Relaxed structures: AlSeCl

Hydrostatic pressure was applied to AlSeCl. The atoms and the lattice relaxed at each pressure.

AlSeCl (Pmmn), at 0.5 GPa, relaxed in HSE06+D3 (VASP):
{"group": "Pmmn", "origin": 2, "cell": {"a": 3.462, "b": 5.129, "c": 7.262}, "sites": [["Al", "2a", 0.25, 0.25, 0.8622], ["Cl", "2b", 0.25, 0.75, 0.3573], ["Se", "2b", 0.25, 0.75, 0.8939]]}

AlSeCl (Pmmn), at 0.5 GPa, relaxed in rev-vdW-DF2 (VASP):
{"group": "Pmmn", "origin": 2, "cell": {"a": 3.491, "b": 5.172, "c": 7.092}, "sites": [["Al", "2a", 0.25, 0.25, 0.8583], ["Cl", "2b", 0.25, 0.75, 0.3691], ["Se", "2b", 0.25, 0.75, 0.8888]]}

AlSeCl (Pmmn), at 0.5 GPa, relaxed in r2SCAN+D3(BJ) (VASP):
{"group": "Pmmn", "origin": 2, "cell": {"a": 3.467, "b": 5.123, "c": 7.096}, "sites": [["Al", "2a", 0.25, 0.25, 0.8589], ["Cl", "2b", 0.25, 0.75, 0.3657], ["Se", "2b", 0.25, 0.75, 0.8904]]}

AlSeCl (Pmmn), at 1 GPa, relaxed in HSE06+D3 (VASP):
{"group": "Pmmn", "origin": 2, "cell": {"a": 3.455, "b": 5.116, "c": 7.159}, "sites": [["Al", "2a", 0.25, 0.25, 0.8605], ["Cl", "2b", 0.25, 0.75, 0.3619], ["Se", "2b", 0.25, 0.75, 0.8921]]}

AlSeCl (Pmmn), at 1 GPa, relaxed in rev-vdW-DF2 (VASP):
{"group": "Pmmn", "origin": 2, "cell": {"a": 3.483, "b": 5.157, "c": 7.029}, "sites": [["Al", "2a", 0.25, 0.25, 0.857], ["Cl", "2b", 0.25, 0.75, 0.3722], ["Se", "2b", 0.25, 0.75, 0.8878]]}

AlSeCl (Pmmn), at 1 GPa, relaxed in r2SCAN+D3(BJ) (VASP):
{"group": "Pmmn", "origin": 2, "cell": {"a": 3.46, "b": 5.109, "c": 7.032}, "sites": [["Al", "2a", 0.25, 0.25, 0.8574], ["Cl", "2b", 0.25, 0.75, 0.3689], ["Se", "2b", 0.25, 0.75, 0.8894]]}

AlSeCl (Pmmn), at 1.5 GPa, relaxed in HSE06+D3 (VASP):
{"group": "Pmmn", "origin": 2, "cell": {"a": 3.447, "b": 5.103, "c": 7.079}, "sites": [["Al", "2a", 0.25, 0.25, 0.859], ["Cl", "2b", 0.25, 0.75, 0.3656], ["Se", "2b", 0.25, 0.75, 0.8907]]}

AlSeCl (Pmmn), at 1.5 GPa, relaxed in rev-vdW-DF2 (VASP):
{"group": "Pmmn", "origin": 2, "cell": {"a": 3.475, "b": 5.142, "c": 6.976}, "sites": [["Al", "2a", 0.25, 0.25, 0.8559], ["Cl", "2b", 0.25, 0.75, 0.3747], ["Se", "2b", 0.25, 0.75, 0.8868]]}

AlSeCl (Pmmn), at 1.5 GPa, relaxed in r2SCAN+D3(BJ) (VASP):
{"group": "Pmmn", "origin": 2, "cell": {"a": 3.453, "b": 5.095, "c": 6.978}, "sites": [["Al", "2a", 0.25, 0.25, 0.8565], ["Cl", "2b", 0.25, 0.75, 0.3713], ["Se", "2b", 0.25, 0.75, 0.8884]]}

AlSeCl (Pmmn), at 2 GPa, relaxed in HSE06+D3 (VASP):
{"group": "Pmmn", "origin": 2, "cell": {"a": 3.441, "b": 5.09, "c": 7.014}, "sites": [["Al", "2a", 0.25, 0.25, 0.8576], ["Cl", "2b", 0.25, 0.75, 0.3688], ["Se", "2b", 0.25, 0.75, 0.8897]]}

AlSeCl (Pmmn), at 2 GPa, relaxed in rev-vdW-DF2 (VASP):
{"group": "Pmmn", "origin": 2, "cell": {"a": 3.467, "b": 5.128, "c": 6.93}, "sites": [["Al", "2a", 0.25, 0.25, 0.855], ["Cl", "2b", 0.25, 0.75, 0.3769], ["Se", "2b", 0.25, 0.75, 0.886]]}

AlSeCl (Pmmn), at 2 GPa, relaxed in r2SCAN+D3(BJ) (VASP):
{"group": "Pmmn", "origin": 2, "cell": {"a": 3.446, "b": 5.083, "c": 6.934}, "sites": [["Al", "2a", 0.25, 0.25, 0.8556], ["Cl", "2b", 0.25, 0.75, 0.3734], ["Se", "2b", 0.25, 0.75, 0.8876]]}
